Relaxed point defects in BaGa4O7 (P63/m)

Each is one defect in a periodic cell, named by the atoms that it adds and removes. Nearby atoms may have rearranged, and its site needn't be the most stable one. Unless it was free, the lattice is the bulk crystal's, which may come from another functional.

One O vacancy (Ba8Ga32O55, charge +2), loosely relaxed in r2SCAN:
95
Lattice="10.1609 0 0 5.0804 8.7996 0 0 0 13.7065" pbc="T T T"
Ga 7.586 1.493 0.061
Ga 10.188 5.849 0.072
Ga 5.093 5.882 0.115
O 4.176 1.561 1.096
O 1.657 2.826 1.107
O 6.694 2.896 1.097
O 4.336 4.374 1.103
O 9.413 4.382 1.087
O 6.79 6.037 1.107
O 11.825 5.957 1.107
O 9.189 7.293 1.072
O 11.968 8.782 1.146
O 9.226 1.64 1.172
O 14.264 7.213 1.2
Ga 5.077 0.004 1.579
Ga 2.551 4.396 1.584
Ga 7.626 4.423 1.586
Ga 9.689 0.026 1.749
O 0.266 0.073 3.375
O 7.621 4.422 3.425
O 12.664 4.41 3.43
O 10.117 8.744 3.424
Ba 5.093 2.925 3.452
Ba 10.19 2.997 3.473
Ba 12.505 7.201 3.53
Ba 7.657 7.287 3.511
Ga 5.065 0.007 5.294
Ga 2.556 4.367 5.3
Ga 7.617 4.377 5.288
Ga 5.103 8.793 5.272
O 4.206 1.574 5.73
O 9.292 1.55 5.694
O 6.693 2.842 5.723
O 11.773 2.848 5.735
O 4.347 4.357 5.72
O 9.407 4.362 5.747
O 6.77 5.957 5.748
O 14.318 7.262 5.681
O 11.94 8.744 5.736
O 11.84 5.931 5.773
O 9.248 7.258 5.762
O 6.88 8.746 5.754
Ga 7.623 1.451 6.735
Ga 5.086 5.862 6.736
Ga 2.539 1.459 6.751
Ga 10.16 5.854 6.781
Ga 5.084 2.925 6.945
Ga 10.162 2.922 6.937
Ga 12.701 7.329 6.95
Ga 7.622 7.324 6.966
O 8.381 0.026 7.948
O 8.488 2.807 7.936
O 5.835 4.425 7.945
O 3.485 5.939 7.937
O 3.286 0.035 7.962
O 0.92 1.524 7.952
O 6.004 1.515 7.954
O 3.403 2.838 7.952
O 10.91 4.417 7.967
O 8.545 5.924 7.982
O 5.939 7.223 7.962
O 11.034 7.226 7.984
Ga 7.625 4.375 8.401
Ga 12.708 4.415 8.401
Ga 5.084 8.792 8.424
Ga 10.153 8.79 8.427
Ba 7.605 1.446 10.224
Ba 2.53 1.493 10.196
Ba 5.111 5.85 10.231
Ba 10.185 5.845 10.232
O 0.03 0.012 10.3
O 5.003 0.008 10.293
O 7.591 4.323 10.253
O 12.72 4.458 10.253
Ga 5.062 0.012 12.125
Ga 10.147 0.01 12.133
Ga 7.641 4.339 12.079
Ga 12.732 4.468 12.083
O 3.482 2.901 12.511
O 8.598 5.875 12.513
O 5.985 1.544 12.603
O 8.524 2.799 12.586
O 10.959 4.413 12.604
O 5.877 4.486 12.615
O 3.497 5.98 12.609
O 11.009 7.248 12.611
O 3.247 0.043 12.672
O 8.382 0.036 12.66
O 0.942 1.472 12.746
O 5.963 7.315 12.741
Ga 7.709 7.197 13.48
Ga 2.644 1.641 13.642
Ga 10.172 2.948 13.631
Ga 5.122 2.988 13.608
Ga 12.674 7.331 13.619

One O vacancy (Ba8Ga32O55, charge +1, atomic moments summing to 0.6 μB), loosely relaxed in r2SCAN:
95
Lattice="10.1609 0 0 5.0804 8.7996 0 0 0 13.7065" pbc="T T T"
Ga 7.613 1.462 0.101
Ga 5.068 5.878 0.107
Ga 10.175 5.855 0.087
O 4.154 1.553 1.113
O 9.278 1.574 1.132
O 11.79 2.839 1.107
O 6.689 2.876 1.116
O 4.326 4.367 1.108
O 9.401 4.379 1.105
O 6.766 6.018 1.098
O 11.826 5.967 1.119
O 9.17 7.285 1.085
O 14.307 7.27 1.131
O 11.922 8.769 1.112
Ga 0.031 0.006 1.561
Ga 7.61 4.416 1.585
Ga 12.698 4.4 1.586
Ga 10.136 8.796 1.58
O 0.159 0.022 3.411
Ba 10.164 2.934 3.445
O 7.594 4.427 3.428
O 12.691 4.399 3.428
Ba 12.692 7.334 3.437
O 10.13 8.764 3.426
Ba 5.073 2.93 3.452
Ba 7.642 7.296 3.501
Ga 0.027 -0.001 5.276
Ga 2.54 4.399 5.284
Ga 7.619 4.388 5.286
Ga 10.161 8.797 5.286
O 4.218 1.565 5.745
O 9.297 1.558 5.72
O 6.695 2.855 5.737
O 11.78 2.861 5.74
O 4.333 4.363 5.737
O 9.412 4.365 5.738
O 11.837 5.968 5.744
O 14.329 7.268 5.717
O 11.954 8.763 5.734
O 6.767 5.962 5.758
O 9.242 7.265 5.764
O 6.885 8.753 5.767
Ga 2.543 1.465 6.758
Ga 7.623 1.46 6.753
Ga 5.084 5.865 6.752
Ga 10.164 5.863 6.766
Ga 5.082 2.929 6.949
Ga 10.165 2.93 6.935
Ga 12.703 7.334 6.937
Ga 7.623 7.329 6.971
O 8.492 2.823 7.947
O 3.473 5.938 7.949
O 3.288 0.036 7.977
O 8.374 0.03 7.955
O 0.922 1.532 7.959
O 6.005 1.525 7.967
O 3.406 2.834 7.965
O 5.831 4.428 7.956
O 10.914 4.43 7.957
O 8.55 5.927 7.98
O 5.944 7.226 7.975
O 11.034 7.232 7.976
Ga 2.545 4.409 8.412
Ga 7.622 4.387 8.413
Ga 5.08 8.798 8.423
Ga 10.158 8.794 8.434
Ba 2.524 1.479 10.226
O 0.009 0.01 10.287
O 5.022 0.002 10.299
Ba 7.612 1.45 10.254
O 7.596 4.348 10.265
O 12.701 4.431 10.267
Ba 5.089 5.859 10.255
Ba 10.174 5.851 10.252
Ga 5.067 0.005 12.14
Ga 10.14 0.007 12.13
Ga 7.62 4.351 12.101
Ga 12.706 4.436 12.109
O 8.576 5.883 12.538
O 8.357 0.033 12.603
O 0.933 1.513 12.645
O 5.984 1.538 12.614
O 8.494 2.806 12.597
O 3.444 2.869 12.55
O 10.928 4.417 12.613
O 5.848 4.458 12.615
O 3.47 5.957 12.603
O 11.005 7.235 12.611
O 5.958 7.267 12.64
O 3.246 0.034 12.66
Ga 7.668 7.219 13.502
Ga 10.144 2.933 13.635
Ga 5.101 2.958 13.621
Ga 12.69 7.342 13.625
Ga 2.585 1.58 13.69

One Ba vacancy (Ba7Ga32O56, charge -2), loosely relaxed in r2SCAN:
95
Lattice="10.1609 0 0 5.0804 8.7996 0 0 0 13.7065" pbc="T T T"
Ga 10.165 2.93 0.008
Ga 2.543 1.466 0.089
Ga 7.626 1.464 0.089
Ga 5.084 5.864 0.087
Ga 10.163 5.862 0.09
O 4.293 4.358 1.048
O 6.785 5.931 1.047
O 14.337 7.303 1.048
O 9.276 1.543 1.089
O 4.226 1.56 1.095
O 1.65 2.854 1.089
O 6.699 2.863 1.105
O 9.407 4.393 1.089
O 11.839 5.966 1.106
O 9.24 7.272 1.095
O 6.876 8.763 1.105
O 11.947 8.759 1.097
Ga 10.176 0.048 1.625
Ga 7.663 4.363 1.625
Ga 12.657 4.379 1.626
Ga 10.164 8.796 1.58
Ba 5.064 2.969 3.424
O 7.34 4.548 3.425
O 2.819 4.565 3.425
Ba 7.601 7.292 3.424
Ba 12.751 7.326 3.424
O 5.096 8.474 3.424
O 10.163 8.793 3.425
Ga 10.176 0.047 5.224
Ga 7.663 4.363 5.225
Ga 12.656 4.379 5.224
Ga 10.164 8.796 5.269
O 6.698 2.863 5.745
O 11.839 5.965 5.743
O 6.876 8.762 5.744
O 9.276 1.542 5.761
O 4.226 1.56 5.754
O 1.649 2.854 5.761
O 4.293 4.357 5.802
O 9.407 4.393 5.76
O 6.784 5.931 5.802
O 9.239 7.272 5.754
O 14.336 7.302 5.801
O 11.947 8.759 5.753
Ga 2.543 1.466 6.76
Ga 7.626 1.464 6.76
Ga 10.164 2.93 6.843
Ga 5.084 5.864 6.761
Ga 10.163 5.862 6.759
Ga 5.081 2.938 6.947
Ga 7.618 7.325 6.947
Ga 12.711 7.328 6.945
O 3.291 0.03 7.969
O 8.348 0.029 8.003
O 0.919 1.537 7.954
O 6.008 1.533 7.969
O 3.424 2.808 8.006
O 8.5 2.834 7.953
O 5.834 4.427 7.992
O 10.913 4.42 7.952
O 3.464 5.933 7.991
O 8.56 5.954 8.005
O 5.953 7.231 7.992
O 11.032 7.228 7.968
Ga 10.153 0.006 8.413
Ga 2.541 4.383 8.413
Ga 7.637 4.403 8.413
Ga 10.164 8.797 8.424
O 10.169 0.023 10.278
Ba 2.516 1.457 10.277
Ba 7.631 1.491 10.278
O 7.644 4.379 10.278
O 12.677 4.389 10.278
Ba 10.186 5.843 10.278
Ba 5.083 5.865 10.279
O 10.165 8.795 10.278
Ga 10.153 0.007 12.144
Ga 2.541 4.384 12.143
Ga 7.638 4.403 12.143
Ga 10.165 8.797 12.132
O 3.292 0.031 12.586
O 8.348 0.03 12.552
O 0.919 1.538 12.602
O 6.008 1.534 12.587
O 3.424 2.808 12.55
O 8.5 2.835 12.603
O 5.834 4.427 12.564
O 10.913 4.42 12.604
O 3.463 5.934 12.565
O 8.56 5.955 12.551
O 5.954 7.232 12.564
O 11.032 7.228 12.588
Ga 5.081 2.938 13.609
Ga 7.619 7.326 13.608
Ga 12.711 7.329 13.611

One Ga vacancy (Ba8Ga31O56, charge -3), loosely relaxed in r2SCAN:
95
Lattice="10.1609 0 0 5.0804 8.7996 0 0 0 13.7065" pbc="T T T"
Ga 2.534 1.468 0.101
Ga 7.621 1.456 0.099
Ga 5.088 5.867 0.099
Ga 10.162 5.864 0.12
O 9.311 1.534 1.004
O 14.335 7.291 1.003
O 6.839 8.763 1.004
O 4.221 1.57 1.081
O 6.689 2.865 1.08
O 4.334 4.355 1.078
O 9.427 4.355 1.138
O 6.766 5.918 1.15
O 11.836 5.981 1.137
O 9.223 7.253 1.137
O 11.813 2.894 1.154
O 11.907 8.777 1.15
Ga 7.641 4.373 1.59
Ga 12.713 4.425 1.59
Ga 10.132 8.79 1.59
Ba 10.161 2.628 3.309
Ba 7.365 7.478 3.311
Ba 12.961 7.476 3.311
O 4.948 0.129 3.425
Ba 5.081 2.928 3.436
O 7.572 4.212 3.425
O 2.732 4.451 3.425
O 5.082 8.792 3.555
Ga 7.646 4.399 5.252
Ga 12.688 4.415 5.251
Ga 5.082 8.793 5.347
Ga 10.154 8.773 5.252
O 11.804 2.854 5.701
O 9.432 4.354 5.701
O 6.737 5.945 5.704
O 11.832 5.984 5.702
O 9.222 7.247 5.703
O 11.947 8.787 5.704
O 4.238 1.547 5.797
O 9.279 1.574 5.793
O 6.7 2.889 5.797
O 4.307 4.35 5.799
O 14.316 7.24 5.795
O 6.891 8.77 5.794
Ga 10.162 5.862 6.721
Ga 2.557 1.469 6.793
Ga 7.609 1.473 6.794
Ga 5.079 5.845 6.794
Ga 10.165 2.945 6.911
Ga 7.635 7.318 6.914
Ga 12.686 7.322 6.914
Ga 5.081 2.929 6.984
O 8.354 0.02 7.912
O 0.927 1.55 7.911
O 10.937 4.44 7.907
O 8.544 5.902 7.91
O 5.964 7.217 7.912
O 11.006 7.244 7.91
O 3.298 0.005 8.002
O 6.022 1.545 8.005
O 3.413 2.806 8.006
O 8.507 2.846 8.001
O 5.811 4.436 8.006
O 3.44 5.936 8.004
Ga 5.082 8.797 8.367
Ga 5.09 0.018 8.453
Ga 2.555 4.376 8.453
Ga 7.598 4.392 8.453
O 5.081 8.797 10.158
O 12.517 4.341 10.28
O 7.669 4.574 10.281
Ba 10.161 5.864 10.269
O 10.293 8.666 10.28
Ba 2.271 1.307 10.393
Ba 7.892 1.306 10.392
Ba 5.084 6.178 10.391
Ga 5.112 0.002 12.116
Ga 2.53 4.368 12.116
Ga 7.602 4.421 12.117
O 3.336 0.018 12.555
O 6.02 1.541 12.566
O 3.408 2.811 12.566
O 8.477 2.875 12.554
O 5.815 4.439 12.565
O 10.909 4.439 12.626
O 3.431 5.899 12.552
O 8.554 5.929 12.623
O 11.022 7.223 12.623
O 8.402 0.03 12.699
O 0.909 1.504 12.701
O 5.932 7.258 12.7
Ga 5.081 2.931 13.585
Ga 10.154 2.927 13.607
Ga 7.622 7.338 13.605
Ga 12.708 7.326 13.605
Ga 5.081 8.796 13.7

One Ga vacancy (Ba8Ga31O56, charge -2, atomic moments summing to 0.9 μB), loosely relaxed in r2SCAN:
95
Lattice="10.1609 0 0 5.0804 8.7996 0 0 0 13.7065" pbc="T T T"
Ga 2.556 1.481 0.09
Ga 7.615 1.463 0.102
Ga 5.09 5.861 0.1
Ga 10.157 5.861 0.114
O 9.316 1.519 0.997
O 14.341 7.309 1.007
O 6.823 8.783 0.993
O 4.222 1.572 1.085
O 6.692 2.866 1.086
O 11.809 2.889 1.133
O 9.423 4.349 1.132
O 4.334 4.36 1.083
O 6.765 5.931 1.146
O 11.831 5.978 1.137
O 9.217 7.255 1.132
O 11.912 8.77 1.139
Ga 2.55 4.418 1.591
Ga 7.637 4.38 1.593
Ga 10.133 8.79 1.588
Ba 10.162 2.634 3.311
Ba 7.391 7.458 3.331
Ba 12.92 7.457 3.332
O 4.973 0.107 3.424
Ba 5.076 2.931 3.444
O 7.58 4.236 3.427
O 2.706 4.443 3.424
O 5.083 8.77 3.538
Ga 7.645 4.401 5.259
Ga 12.684 4.411 5.255
Ga 5.082 8.788 5.344
Ga 10.154 8.773 5.258
O 11.798 2.85 5.703
O 9.433 4.352 5.703
O 6.738 5.95 5.709
O 11.832 5.985 5.702
O 9.219 7.247 5.702
O 11.949 8.782 5.705
O 4.239 1.548 5.793
O 9.282 1.568 5.785
O 6.7 2.889 5.793
O 4.305 4.35 5.795
O 14.315 7.24 5.789
O 6.889 8.77 5.79
Ga 10.162 5.861 6.721
Ga 2.559 1.471 6.787
Ga 7.608 1.472 6.787
Ga 5.078 5.844 6.792
Ga 10.165 2.947 6.914
Ga 7.635 7.319 6.92
Ga 12.685 7.32 6.919
Ga 5.081 2.931 6.985
O 8.354 0.021 7.918
O 0.928 1.551 7.92
O 10.938 4.441 7.911
O 8.544 5.903 7.914
O 5.96 7.223 7.923
O 11.004 7.243 7.914
O 3.294 0.009 8.001
O 6.024 1.544 8.005
O 3.411 2.805 8.005
O 8.505 2.841 7.999
O 5.81 4.439 8.005
O 3.445 5.94 8.004
Ga 5.089 0.018 8.446
Ga 10.159 0.004 8.363
Ga 2.559 4.38 8.449
Ga 7.599 4.391 8.446
O 10.158 0.028 10.17
O 12.54 4.346 10.281
O 7.661 4.552 10.279
Ba 10.165 5.862 10.261
O 10.272 8.687 10.281
Ba 2.329 1.331 10.374
Ba 7.852 1.337 10.375
Ba 5.084 6.161 10.393
Ga 5.111 0.002 12.117
Ga 2.532 4.373 12.114
Ga 7.607 4.414 12.113
O 3.333 0.022 12.564
O 6.027 1.538 12.573
O 3.413 2.813 12.568
O 8.478 2.862 12.558
O 5.82 4.444 12.571
O 10.909 4.434 12.621
O 3.434 5.903 12.569
O 8.552 5.928 12.618
O 11.023 7.221 12.618
O 8.421 0.009 12.711
O 0.901 1.484 12.694
O 5.927 7.272 12.705
Ga 5.086 2.934 13.592
Ga 10.153 2.932 13.604
Ga 7.628 7.332 13.602
Ga 12.688 7.31 13.615
Ga 5.083 8.796 13.703

One interstitial O atom (Ba8Ga32O57, charge -2), loosely relaxed in r2SCAN:
97
Lattice="10.1609 0 0 5.0804 8.7996 0 0 0 13.7065" pbc="T T T"
Ga 7.569 1.436 0.069
Ga 2.559 1.456 0.086
Ga 5.066 5.866 0.064
Ga 10.151 5.895 0.119
O 11.828 8.735 0.923
O 4.248 1.578 1.008
O 6.688 2.877 1.044
O 9.262 1.573 1.08
O 11.763 2.849 1.086
O 4.314 4.378 1.089
O 9.412 4.357 1.111
O 6.739 5.931 1.082
O 11.843 5.946 1.094
O 9.257 7.284 1.146
O 14.314 7.275 1.082
O 6.819 8.759 1.053
Ga 10.13 0.021 1.551
Ga 2.529 4.375 1.565
Ga 7.62 4.373 1.566
Ga 5.006 0.07 1.906
O 10.104 0.017 3.417
O 3.777 0.316 3.415
O 6.181 0.413 3.418
Ba 5.052 2.871 3.415
Ba 10.156 2.898 3.415
O 7.62 4.313 3.416
O 12.637 4.339 3.416
Ba 7.377 7.243 3.416
Ba 12.793 7.296 3.414
Ga 5.002 0.071 4.926
Ga 10.129 0.021 5.283
Ga 2.528 4.376 5.267
Ga 7.619 4.374 5.267
O 11.759 2.85 5.744
O 4.313 4.379 5.743
O 9.41 4.358 5.721
O 11.839 5.946 5.735
O 9.254 7.286 5.687
O 14.312 7.275 5.749
O 4.246 1.581 5.822
O 9.259 1.572 5.753
O 6.688 2.877 5.79
O 6.737 5.931 5.751
O 6.819 8.76 5.777
O 11.822 8.739 5.914
Ga 2.556 1.458 6.742
Ga 10.148 5.897 6.713
Ga 7.567 1.437 6.769
Ga 5.064 5.867 6.77
Ga 10.147 2.932 6.944
Ga 7.635 7.335 6.896
Ga 12.658 7.344 6.945
Ga 5.071 2.923 6.96
O 10.886 4.436 7.946
O 8.529 5.926 7.923
O 3.283 0.02 7.959
O 8.383 0.024 7.994
O 0.922 1.539 7.968
O 3.384 2.85 7.98
O 8.479 2.833 7.972
O 5.803 4.436 7.985
O 3.446 5.945 7.96
O 5.954 7.216 7.96
O 11.011 7.178 8.018
O 6.001 1.573 8.061
Ga 7.604 4.401 8.414
Ga 12.669 4.414 8.419
Ga 5.098 8.791 8.417
Ga 10.172 8.79 8.38
Ba 2.578 1.451 10.267
Ba 7.626 1.452 10.271
O 7.613 4.443 10.271
O 12.666 4.436 10.269
Ba 5.06 5.874 10.27
Ba 10.119 5.881 10.269
O 5.133 8.771 10.27
O 10.123 8.765 10.268
Ga 7.604 4.4 12.13
Ga 12.671 4.414 12.119
Ga 5.102 8.79 12.123
Ga 10.17 8.789 12.154
O 8.386 0.026 12.547
O 6.004 1.569 12.481
O 11.012 7.18 12.52
O 3.283 0.017 12.576
O 0.925 1.539 12.568
O 3.386 2.849 12.556
O 8.48 2.833 12.569
O 5.803 4.434 12.556
O 10.889 4.436 12.592
O 3.449 5.944 12.577
O 8.531 5.925 12.617
O 5.956 7.214 12.579
Ga 5.07 2.921 13.578
Ga 10.151 2.931 13.592
Ga 7.639 7.334 13.643
Ga 12.66 7.344 13.588

One interstitial O atom (Ba8Ga32O57, charge -1, atomic moments summing to 0.9 μB), loosely relaxed in r2SCAN:
97
Lattice="10.1609 0 0 5.0804 8.7996 0 0 0 13.7065" pbc="T T T"
Ga 7.582 1.447 0.063
Ga 2.546 1.46 0.077
Ga 5.065 5.866 0.063
Ga 10.154 5.88 0.107
O 4.236 1.582 1.016
O 11.867 8.739 0.971
O 9.264 1.571 1.09
O 11.764 2.848 1.097
O 6.684 2.868 1.058
O 4.312 4.375 1.083
O 9.408 4.359 1.115
O 6.738 5.934 1.084
O 11.839 5.953 1.096
O 14.312 7.273 1.085
O 6.84 8.761 1.084
O 9.248 7.27 1.153
Ga 10.137 0.016 1.551
Ga 7.615 4.372 1.562
Ga 12.688 4.38 1.561
Ga 5.026 0.048 1.741
O 3.902 0.323 3.416
O 5.987 0.38 3.416
Ba 5.047 2.947 3.415
Ba 10.153 2.917 3.415
O 7.6 4.341 3.417
O 12.658 4.374 3.416
Ba 7.371 7.192 3.414
Ba 12.8 7.267 3.413
O 15.189 8.794 3.417
Ga 5.025 0.05 5.091
Ga 10.137 0.016 5.282
Ga 7.615 4.372 5.272
Ga 12.688 4.38 5.272
O 9.262 1.57 5.742
O 11.761 2.849 5.734
O 4.313 4.375 5.749
O 9.408 4.36 5.717
O 6.738 5.935 5.747
O 11.837 5.954 5.733
O 9.246 7.273 5.679
O 14.313 7.272 5.746
O 6.84 8.762 5.747
O 4.236 1.585 5.816
O 6.685 2.867 5.775
O 11.866 8.741 5.861
Ga 10.153 5.883 6.723
Ga 7.582 1.446 6.773
Ga 2.545 1.463 6.752
Ga 5.066 5.866 6.77
Ga 10.147 2.932 6.936
Ga 7.624 7.333 6.905
Ga 12.671 7.337 6.948
Ga 5.073 2.929 6.966
O 10.891 4.434 7.94
O 8.533 5.929 7.919
O 3.282 0.02 7.95
O 8.376 0.027 7.982
O 0.918 1.536 7.957
O 6.002 1.559 8.038
O 3.386 2.845 7.977
O 8.479 2.834 7.964
O 5.811 4.436 7.982
O 3.449 5.941 7.962
O 5.949 7.224 7.953
O 11.01 7.197 7.993
Ga 7.61 4.404 8.416
Ga 12.673 4.411 8.421
Ga 5.089 8.793 8.418
Ga 10.162 8.793 8.402
Ba 2.559 1.451 10.269
Ba 7.622 1.458 10.271
O 7.624 4.441 10.271
O 12.663 4.429 10.268
Ba 5.061 5.875 10.27
Ba 10.129 5.881 10.27
O 5.116 8.779 10.27
O 10.117 8.769 10.272
Ga 7.608 4.403 12.126
Ga 12.674 4.411 12.116
Ga 5.091 8.792 12.122
Ga 10.162 8.793 12.142
O 6.003 1.559 12.504
O 11.01 7.196 12.544
O 3.281 0.018 12.587
O 8.377 0.029 12.557
O 0.919 1.535 12.58
O 3.385 2.844 12.56
O 8.48 2.835 12.576
O 5.809 4.435 12.557
O 10.892 4.434 12.595
O 3.45 5.941 12.575
O 8.533 5.928 12.62
O 5.951 7.222 12.585
Ga 5.071 2.929 13.574
Ga 10.15 2.932 13.6
Ga 7.625 7.332 13.635
Ga 12.671 7.337 13.586

One interstitial Ba atom (Ba9Ga32O56, charge +2), loosely relaxed in r2SCAN:
97
Lattice="10.1609 0 0 5.0804 8.7996 0 0 0 13.7065" pbc="T T T"
Ga 2.541 1.467 0.014
Ga 7.622 1.459 0.082
Ga 5.076 5.871 0.081
Ga 10.168 5.87 0.08
O 4.185 1.582 1.145
O 9.289 1.569 1.115
O 11.78 2.833 1.145
O 6.701 2.858 1.114
O 4.336 4.373 1.114
O 9.416 4.374 1.114
O 6.748 5.967 1.115
O 9.242 7.26 1.114
O 6.901 8.784 1.146
O 11.83 5.969 1.152
O 14.321 7.26 1.152
O 11.957 8.771 1.152
Ga 7.621 4.398 1.484
Ga 0.001 -0.001 1.558
Ga 5.083 0 1.558
Ga 2.541 4.4 1.557
O 0.163 0.119 3.424
O 4.899 0.073 3.424
Ba 2.545 1.474 3.423
Ba 5.33 3.13 3.422
Ba 9.867 3.056 3.424
O 2.568 4.208 3.424
O 7.622 4.395 3.424
Ba 7.675 7.002 3.422
Ba 12.702 7.335 3.424
Ga 0.002 -0.001 5.29
Ga 5.084 0.001 5.291
Ga 2.541 4.4 5.291
Ga 7.622 4.398 5.364
O 4.185 1.583 5.702
O 9.289 1.569 5.732
O 11.78 2.832 5.702
O 6.701 2.858 5.733
O 4.336 4.373 5.733
O 9.416 4.373 5.733
O 6.748 5.967 5.732
O 11.829 5.969 5.696
O 9.242 7.26 5.733
O 14.321 7.259 5.696
O 6.901 8.784 5.701
O 11.958 8.771 5.696
Ga 2.541 1.467 6.833
Ga 7.622 1.46 6.766
Ga 5.076 5.87 6.766
Ga 10.168 5.87 6.767
Ga 5.076 2.939 6.945
Ga 10.159 2.925 6.944
Ga 7.629 7.335 6.944
Ga 12.702 7.334 6.924
O 8.366 0.03 7.938
O 5.994 1.523 7.926
O 8.484 2.837 7.948
O 5.837 4.435 7.948
O 10.927 4.428 7.926
O 3.465 5.941 7.938
O 8.545 5.929 7.948
O 5.945 7.248 7.927
O 11.035 7.229 7.939
O 3.299 0.03 7.959
O 0.918 1.529 7.959
O 3.407 2.842 7.959
Ga 7.622 4.4 8.435
Ga 12.706 4.415 8.432
Ga 10.172 8.789 8.432
Ga 15.228 8.797 8.432
Ba 2.539 1.468 10.278
Ba 7.616 1.469 10.277
O 7.621 4.4 10.276
O 12.695 4.417 10.277
Ba 5.088 5.874 10.278
Ba 10.165 5.858 10.278
O 10.179 8.797 10.277
O 15.229 8.786 10.277
Ga 7.622 4.401 12.118
Ga 12.707 4.415 12.122
Ga 10.172 8.789 12.122
Ga 15.228 8.797 12.122
O 3.299 0.03 12.595
O 8.366 0.03 12.616
O 0.918 1.529 12.595
O 5.994 1.523 12.627
O 3.407 2.842 12.595
O 8.484 2.837 12.606
O 5.837 4.435 12.606
O 10.928 4.429 12.627
O 3.464 5.942 12.615
O 8.545 5.93 12.606
O 5.945 7.248 12.627
O 11.035 7.23 12.615
Ga 5.077 2.938 13.608
Ga 10.16 2.927 13.608
Ga 7.628 7.335 13.609
Ga 12.702 7.334 13.63

One interstitial Ga atom (Ba8Ga33O56, charge +3), loosely relaxed in r2SCAN:
97
Lattice="10.1609 0 0 5.0804 8.7996 0 0 0 13.7065" pbc="T T T"
Ga 12.702 7.333 0.049
Ga 7.585 1.462 0.139
Ga 10.185 5.837 0.139
Ga 5.097 5.902 0.139
O 4.056 1.617 1.149
O 6.677 2.871 1.125
O 9.416 4.346 1.125
O 6.773 5.982 1.125
O 1.915 0.08 1.151
O 9.269 1.584 1.166
O 1.655 2.702 1.153
O 4.36 4.383 1.164
O 9.239 7.234 1.164
O 11.862 5.879 1.307
O 14.381 7.332 1.307
O 11.864 8.786 1.307
Ga 4.961 0.026 1.584
Ga 0.085 0.092 1.585
Ga 2.581 4.282 1.587
Ga 7.62 4.399 1.559
Ga 2.543 1.465 2.58
O 4.219 0.382 3.371
O 0.77 0.558 3.37
O 2.638 3.46 3.371
O 7.621 4.397 3.449
Ba 5.34 2.983 3.498
Ba 9.991 3.139 3.502
Ba 7.537 7.079 3.499
Ba 12.702 7.325 3.465
Ga 0.16 0.142 5.256
Ga 4.882 0.066 5.258
Ga 2.586 4.194 5.256
Ga 7.62 4.399 5.355
O 11.882 5.841 5.546
O 14.405 7.371 5.547
O 11.821 8.788 5.547
O 9.266 1.582 5.672
O 4.36 4.386 5.673
O 9.242 7.233 5.674
O 4.182 1.657 5.802
O 11.718 2.794 5.802
O 6.7 2.871 5.769
O 9.404 4.367 5.769
O 6.76 5.962 5.768
O 6.966 8.75 5.802
Ga 7.6 1.45 6.718
Ga 5.078 5.895 6.717
Ga 10.189 5.855 6.718
Ga 2.541 1.467 6.841
Ga 12.702 7.332 6.797
Ga 5.089 2.946 6.995
Ga 10.148 2.933 6.995
Ga 7.629 7.321 6.995
O 8.342 0.013 7.825
O 3.463 5.97 7.826
O 11.061 7.216 7.827
O 3.334 0.021 8.002
O 0.892 1.504 8.002
O 6.018 1.513 7.954
O 8.476 2.82 7.955
O 3.398 2.876 8.002
O 5.826 4.451 7.956
O 10.923 4.454 7.953
O 8.564 5.93 7.955
O 5.924 7.232 7.954
Ga 7.622 4.401 8.428
Ga 12.708 4.47 8.415
Ga 10.219 8.759 8.416
Ga 15.178 8.77 8.416
Ba 2.54 1.468 10.196
Ba 7.611 1.48 10.26
O 7.623 4.402 10.28
O 12.719 4.563 10.28
Ba 10.159 5.849 10.26
Ba 5.098 5.872 10.26
O 10.293 8.703 10.28
O 15.09 8.733 10.28
Ga 7.622 4.401 12.121
Ga 12.725 4.477 12.12
Ga 10.216 8.741 12.12
Ga 15.165 8.782 12.12
O 11.034 1.532 12.553
O 8.453 2.818 12.62
O 3.432 2.88 12.551
O 5.837 4.472 12.619
O 8.577 5.911 12.619
O 8.4 8.789 12.551
O 8.337 0.021 12.738
O 5.949 1.494 12.706
O 10.975 4.403 12.708
O 3.473 5.97 12.737
O 11.056 7.207 12.736
O 5.943 7.302 12.706
Ga 2.542 1.467 13.51
Ga 10.107 2.913 13.611
Ga 5.092 2.99 13.61
Ga 7.666 7.296 13.61
